Relaxed structures: TiN(001) on Li3PO4(110) (lithiophosphate structure)

The metal film is strained to fit the substrate, and the learned potential PET-MAD placed it. DFT then relaxed the substrate's upper half and the film's two nearest planes, with the rest of the film rigid.

The substrate's slab alone (54 Li, 72 O and 18 P atoms), relaxed in r2SCAN+rVV10:
144
Lattice="-7.978 4.8141 0 -7.978 -9.6281 0 0 0 30.212" pbc="T T F"
O -8.675 -9.133 5.542
Li -8.407 -7.266 5.5
O -8.675 -4.319 5.542
Li -8.407 -2.452 5.5
O -8.675 0.496 5.542
Li -8.407 2.363 5.5
Li -14.866 -4.865 5.764
Li -6.888 -4.865 5.764
Li -6.888 -0.051 5.764
O -6.639 -6.725 5.896
O -6.638 -1.911 5.896
O -6.638 2.904 5.896
Li -11.325 -7.255 6.387
O -11.059 -4.286 6.429
Li -11.325 -2.441 6.387
Li -3.347 -2.441 6.387
O -11.059 0.528 6.429
O -3.081 0.528 6.429
O -9.677 -6.38 6.589
P -9.641 -4.824 6.629
O -9.677 -1.566 6.589
O -1.699 -1.566 6.589
P -9.641 -0.01 6.629
P -1.663 -0.01 6.629
O -14.112 -3.981 7.226
O -6.134 -3.981 7.226
O -6.134 0.833 7.226
P -6.155 -7.252 7.259
P -6.155 -2.438 7.259
P -6.155 2.376 7.259
O -12.704 -6.739 7.559
Li -12.447 -4.806 7.633
Li -4.468 -4.806 7.633
O -12.704 -1.925 7.559
O -4.726 -1.925 7.559
Li -4.468 0.008 7.633
O -9.121 -4.383 8.03
O -9.121 0.432 8.03
O -1.143 0.432 8.03
Li -9.005 -7.213 8.252
Li -9.005 -2.399 8.252
Li -9.005 2.415 8.252
O -7.118 -6.779 8.376
O -7.118 -1.965 8.376
O -7.118 2.849 8.376
Li -15.261 -4.808 8.583
Li -7.283 -4.808 8.583
Li -7.283 0.006 8.583
Li -11.905 -7.223 9.32
Li -11.905 -2.409 9.32
Li -3.927 -2.409 9.32
O -12.075 -4.366 9.508
O -4.097 -4.366 9.508
O -4.097 0.448 9.508
Li -10.184 -4.819 9.596
Li -10.184 -0.006 9.596
Li -2.206 -0.005 9.596
O -10.039 -6.758 9.834
O -10.039 -1.944 9.834
O -2.061 -1.944 9.834
Li -6.733 -7.229 10.225
Li -6.733 -2.415 10.225
Li -6.733 2.399 10.225
O -14.463 -4.346 10.342
O -6.485 -4.346 10.342
O -6.485 0.468 10.342
O -13.049 -6.403 10.638
P -13.03 -4.86 10.617
P -5.052 -4.86 10.617
O -13.049 -1.589 10.638
O -5.071 -1.589 10.638
P -5.052 -0.046 10.617
P -9.553 -7.267 11.214
O -9.535 -3.996 11.192
P -9.553 -2.453 11.214
O -9.535 0.819 11.192
O -1.557 0.819 11.192
P -9.553 2.361 11.214
O -8.12 -6.753 11.488
O -8.12 -1.939 11.488
O -8.12 2.875 11.488
Li -15.851 -4.822 11.605
Li -7.872 -4.822 11.605
Li -7.872 -0.008 11.605
O -12.546 -4.352 11.998
O -4.568 -4.352 11.998
O -4.568 0.462 11.998
Li -12.397 -2.413 12.234
Li -4.419 -2.413 12.234
Li -4.419 2.401 12.234
O -10.507 -6.775 12.323
O -10.507 -1.961 12.323
O -2.529 -1.961 12.323
Li -10.677 -4.817 12.51
Li -10.677 -0.003 12.51
Li -2.699 -0.003 12.51
Li -7.323 -7.217 13.247
Li -7.323 -2.403 13.247
Li -7.323 2.411 13.247
O -15.468 -4.373 13.456
O -7.49 -4.373 13.456
O -7.49 0.441 13.456
Li -13.579 -4.809 13.577
Li -5.601 -4.809 13.577
Li -5.601 0.005 13.577
O -13.463 -1.977 13.796
O -5.484 -1.977 13.796
O -5.484 2.837 13.796
Li -10.136 -7.216 14.197
Li -10.136 -2.402 14.197
Li -2.158 -2.402 14.197
O -9.881 -4.336 14.277
O -9.881 0.478 14.277
O -1.903 0.478 14.277
O -8.471 -6.391 14.605
P -8.45 -4.847 14.575
O -8.471 -1.577 14.605
P -8.45 -0.033 14.575
P -0.472 -0.033 14.575
O -8.471 3.237 14.605
O -12.908 -3.975 15.237
O -4.93 -3.975 15.237
P -12.944 -2.419 15.197
P -4.966 -2.419 15.197
O -4.93 0.839 15.237
P -4.966 2.395 15.197
O -11.526 -6.695 15.399
Li -11.259 -4.85 15.45
O -11.526 -1.88 15.399
O -3.548 -1.88 15.399
Li -11.259 -0.036 15.45
Li -3.281 -0.036 15.45
O -7.965 -9.137 15.937
O -7.965 -4.323 15.937
O -7.965 0.491 15.937
Li -7.719 -7.275 16.072
Li -7.719 -2.461 16.072
Li -7.719 2.353 16.072
O -5.932 -6.727 16.282
Li -14.172 -4.863 16.332
Li -6.194 -4.862 16.332
O -5.932 -1.913 16.282
Li -6.194 -0.049 16.332
O -5.932 2.901 16.282

The strained film alone (52 N and 52 Ti atoms), relaxed in r2SCAN+rVV10:
104
Lattice="-7.978 4.8141 0 -7.978 -9.6281 0 0 0 30.212" pbc="T T F"
N -8.371 -8.319 18.516
N -5.916 -6.467 18.516
N -10.212 -6.097 18.516
N -7.757 -4.245 18.516
N -12.053 -3.875 18.516
N -5.303 -2.394 18.516
N -9.599 -2.024 18.516
N -2.848 -0.542 18.516
N -7.144 -0.172 18.516
N -11.44 0.198 18.516
N -4.689 1.68 18.516
N -8.985 2.05 18.516
N -6.53 3.901 18.516
Ti -8.064 -6.282 18.672
Ti -12.36 -5.912 18.672
Ti -5.609 -4.431 18.672
Ti -9.905 -4.06 18.672
Ti -14.201 -3.69 18.672
Ti -3.154 -2.579 18.672
Ti -7.45 -2.209 18.672
Ti -11.746 -1.839 18.672
Ti -0.7 -0.728 18.672
Ti -4.996 -0.357 18.672
Ti -9.291 0.013 18.672
Ti -2.541 1.494 18.672
Ti -6.837 1.865 18.672
Ti -8.371 -8.319 20.681
Ti -5.916 -6.467 20.681
N -8.064 -6.282 20.664
Ti -10.212 -6.097 20.681
N -12.36 -5.912 20.664
N -5.609 -4.43 20.664
Ti -7.757 -4.245 20.681
N -9.905 -4.06 20.664
Ti -12.053 -3.875 20.681
N -14.201 -3.69 20.664
N -3.154 -2.579 20.664
Ti -5.302 -2.394 20.681
N -7.45 -2.208 20.664
Ti -9.598 -2.023 20.681
N -11.746 -1.838 20.664
N -0.7 -0.727 20.664
Ti -2.848 -0.542 20.681
N -4.995 -0.357 20.664
Ti -7.143 -0.172 20.681
N -9.291 0.013 20.664
Ti -11.439 0.199 20.681
N -2.541 1.495 20.664
Ti -4.689 1.68 20.681
N -6.836 1.865 20.664
Ti -8.985 2.05 20.681
Ti -6.53 3.902 20.681
N -8.372 -8.319 22.793
N -5.917 -6.468 22.793
Ti -8.065 -6.282 22.793
N -10.213 -6.097 22.793
Ti -12.361 -5.912 22.793
Ti -5.61 -4.431 22.793
N -7.758 -4.246 22.793
Ti -9.906 -4.06 22.793
N -12.054 -3.875 22.793
Ti -14.202 -3.69 22.793
Ti -3.155 -2.579 22.793
N -5.303 -2.394 22.793
Ti -7.451 -2.209 22.793
N -9.599 -2.024 22.793
Ti -11.747 -1.839 22.793
Ti -0.701 -0.728 22.793
N -2.849 -0.543 22.793
Ti -4.996 -0.357 22.793
N -7.144 -0.172 22.793
Ti -9.292 0.013 22.793
N -11.44 0.198 22.793
Ti -2.542 1.494 22.793
N -4.69 1.679 22.793
Ti -6.838 1.865 22.793
N -8.986 2.05 22.793
N -6.531 3.901 22.793
Ti -8.372 -8.319 24.905
Ti -5.917 -6.468 24.905
N -8.065 -6.282 24.905
Ti -10.213 -6.097 24.905
N -12.361 -5.912 24.905
N -5.61 -4.431 24.905
Ti -7.758 -4.246 24.905
N -9.906 -4.06 24.905
Ti -12.054 -3.875 24.905
N -14.202 -3.69 24.905
N -3.155 -2.579 24.905
Ti -5.303 -2.394 24.905
N -7.451 -2.209 24.905
Ti -9.599 -2.024 24.905
N -11.747 -1.839 24.905
N -0.701 -0.728 24.905
Ti -2.849 -0.543 24.905
N -4.996 -0.357 24.905
Ti -7.144 -0.172 24.905
N -9.292 0.013 24.905
Ti -11.44 0.198 24.905
N -2.542 1.494 24.905
Ti -4.69 1.679 24.905
N -6.838 1.865 24.905
Ti -8.986 2.05 24.905
Ti -6.531 3.901 24.905
